Relaxed crystal structures

Lu2GeO5 (C2/c), relaxed in r2SCAN:
{"group": "C2/c", "cell": {"a": 14.686, "b": 6.734, "c": 10.281, "beta": 121.82}, "sites": [["Lu", "8f", 0.0361, 0.2416, 0.4676], ["Lu", "8f", 0.137, 0.1271, 0.8389], ["Ge", "8f", 0.1857, 0.4035, 0.3081], ["O", "8f", 0.0166, 0.0987, 0.8973], ["O", "8f", 0.0834, 0.4889, 0.1299], ["O", "8f", 0.118, 0.2001, 0.3286], ["O", "8f", 0.1946, 0.1577, 0.6775], ["O", "8f", 0.2054, 0.4227, 0.9459]]}

GeO2 (Pbcn), relaxed in r2SCAN:
{"group": "Pbcn", "cell": {"a": 4.31, "b": 5.326, "c": 4.771}, "sites": [["Ge", "4c", 0, 0.1579, 0.25], ["O", "8d", 0.2681, 0.3867, 0.4206]]}

GeO2 (Pbcn), relaxed in r2SCAN:
{"group": "Pbcn", "cell": {"a": 4.323, "b": 5.318, "c": 9.608}, "sites": [["Ge", "4a", 0, 0, 0], ["Ge", "4c", 0, 0.3019, 0.25], ["O", "8d", 0.2301, 0.0297, 0.3335], ["O", "8d", 0.7833, 0.2666, 0.4172]]}

GeO2 (I41/amd), relaxed in r2SCAN:
{"group": "I4_1/amd", "origin": 1, "cell": {"a": 3.706, "c": 9.034}, "sites": [["Ge", "4a", 0, 0, 0], ["O", "8e", 0, 0, 0.2071]]}
